Relaxed structures from a DFT study of atomic N adsorbed on Al-terminated Al3Ti(110)

They can include metastable forms and reference structures, such as a clean host or a free molecule. Learned potentials proposed many of the starting structures, and made any amorphous part.

A slab (Al66NTi18), relaxed in rev-vdW-DF2 with the first 48 atoms held:
85
Lattice="10.842 0 0 -2.7105 12.9145 0 0 0 22.5" pbc="T T F"
Al 1.355 2.152 6
Al 4.066 2.152 6
Al 6.776 2.152 6
Al 9.487 2.152 6
Al -1.355 6.457 6
Al 1.355 6.457 6
Al 4.066 6.457 6
Al 6.776 6.457 6
Al -1.355 10.762 6
Al 1.355 10.762 6
Al 4.066 10.762 6
Al 6.776 10.762 6
Al 0 0 7.355
Ti 2.711 0 7.355
Al 5.421 0 7.355
Ti 8.132 0 7.355
Ti 0 4.305 7.355
Al 2.71 4.305 7.355
Ti 5.421 4.305 7.355
Al 8.132 4.305 7.355
Al 0 8.61 7.355
Ti 2.711 8.61 7.355
Al 5.421 8.61 7.355
Ti 8.131 8.61 7.355
Al 1.355 2.152 8.71
Al 4.066 2.152 8.71
Al 6.776 2.152 8.71
Al 9.487 2.152 8.71
Al -1.355 6.457 8.71
Al 1.355 6.457 8.71
Al 4.066 6.457 8.71
Al 6.776 6.457 8.71
Al -1.355 10.762 8.71
Al 1.355 10.762 8.71
Al 4.066 10.762 8.71
Al 6.776 10.762 8.71
Ti 0 0 10.066
Al 2.711 0 10.066
Ti 5.421 0 10.066
Al 8.132 0 10.066
Al 0 4.305 10.066
Ti 2.71 4.305 10.066
Al 5.421 4.305 10.066
Ti 8.132 4.305 10.066
Ti 0 8.61 10.066
Al 2.711 8.61 10.066
Ti 5.421 8.61 10.066
Al 8.131 8.61 10.066
Al 1.355 2.155 11.408
Al 4.062 2.157 11.412
Al 6.778 2.154 11.409
Al 9.489 2.152 11.406
Al 1.347 6.442 11.394
Al 4.074 6.44 11.395
Al -1.353 6.465 11.416
Al 6.775 6.466 11.417
Al -1.36 10.764 11.402
Al 1.334 10.77 11.402
Al 4.088 10.77 11.402
Al 6.782 10.764 11.401
Ti 8.136 -0.001 12.781
Ti 0 4.304 12.786
Ti 5.423 4.295 12.8
Ti 8.134 8.598 12.768
Ti -0.002 12.912 12.782
Al 5.422 0.069 12.89
Al -0.036 8.568 12.878
Al 5.46 8.569 12.882
Al 0.002 0.001 12.97
Al 2.708 4.295 12.97
Al 8.136 4.287 12.973
Ti 2.713 8.726 13.033
Al 9.494 2.148 14.063
Al 1.349 2.151 14.063
Al 4.056 2.16 14.076
Al 6.79 2.156 14.074
Al 1.339 6.422 14.064
Al 4.088 6.424 14.065
Al 6.783 6.431 14.077
Al 9.482 6.429 14.076
Al -1.394 10.723 14.051
Al 6.819 10.723 14.051
Al 1.22 10.97 14.16
Al 4.206 10.969 14.159
N 2.712 9.934 14.485

A slab (Al66NTi18), relaxed in rev-vdW-DF2 with the first 48 atoms held:
85
Lattice="10.842 0 0 -2.7105 12.9145 0 0 0 22.5" pbc="T T F"
Al 1.355 2.152 6
Al 4.066 2.152 6
Al 6.776 2.152 6
Al 9.487 2.152 6
Al -1.355 6.457 6
Al 1.355 6.457 6
Al 4.066 6.457 6
Al 6.776 6.457 6
Al -1.355 10.762 6
Al 1.355 10.762 6
Al 4.066 10.762 6
Al 6.776 10.762 6
Al 0 0 7.355
Ti 2.711 0 7.355
Al 5.421 0 7.355
Ti 8.132 0 7.355
Ti 0 4.305 7.355
Al 2.71 4.305 7.355
Ti 5.421 4.305 7.355
Al 8.132 4.305 7.355
Al 0 8.61 7.355
Ti 2.711 8.61 7.355
Al 5.421 8.61 7.355
Ti 8.131 8.61 7.355
Al 1.355 2.152 8.71
Al 4.066 2.152 8.71
Al 6.776 2.152 8.71
Al 9.487 2.152 8.71
Al -1.355 6.457 8.71
Al 1.355 6.457 8.71
Al 4.066 6.457 8.71
Al 6.776 6.457 8.71
Al -1.355 10.762 8.71
Al 1.355 10.762 8.71
Al 4.066 10.762 8.71
Al 6.776 10.762 8.71
Ti 0 0 10.066
Al 2.711 0 10.066
Ti 5.421 0 10.066
Al 8.132 0 10.066
Al 0 4.305 10.066
Ti 2.71 4.305 10.066
Al 5.421 4.305 10.066
Ti 8.132 4.305 10.066
Ti 0 8.61 10.066
Al 2.711 8.61 10.066
Ti 5.421 8.61 10.066
Al 8.131 8.61 10.066
Al 4.084 2.15 11.41
Al 9.493 2.141 11.415
Al 1.366 2.156 11.412
Al 6.792 2.162 11.412
Al 1.346 6.449 11.403
Al 4.051 6.422 11.416
Al -1.355 6.452 11.408
Al 6.781 6.452 11.404
Al -1.353 10.768 11.408
Al 1.346 10.775 11.401
Al 4.049 10.798 11.416
Al 6.78 10.765 11.403
Ti 2.715 0.017 12.777
Ti 0.001 4.293 12.776
Ti 5.426 4.351 12.815
Ti 2.726 8.613 12.771
Al 5.597 8.61 12.789
Ti 8.199 8.609 12.772
Ti 5.423 12.861 12.813
Al 0.002 0.003 12.968
Al 5.416 0.017 12.964
Al 2.706 4.3 12.965
Al 8.135 4.294 12.974
Al 0.017 8.607 12.978
Al 1.347 2.15 14.067
Al 6.773 2.134 14.071
Al 9.479 2.142 14.068
Al 4.061 2.186 14.069
Al 1.356 6.394 14.061
Al -1.325 6.452 14.058
Al 6.844 6.459 14.067
N 4.181 8.61 14.063
Al -1.322 10.765 14.057
Al 1.357 10.83 14.057
Al 6.845 10.758 14.067
Al 4.08 6.64 14.218
Al 4.079 10.581 14.214
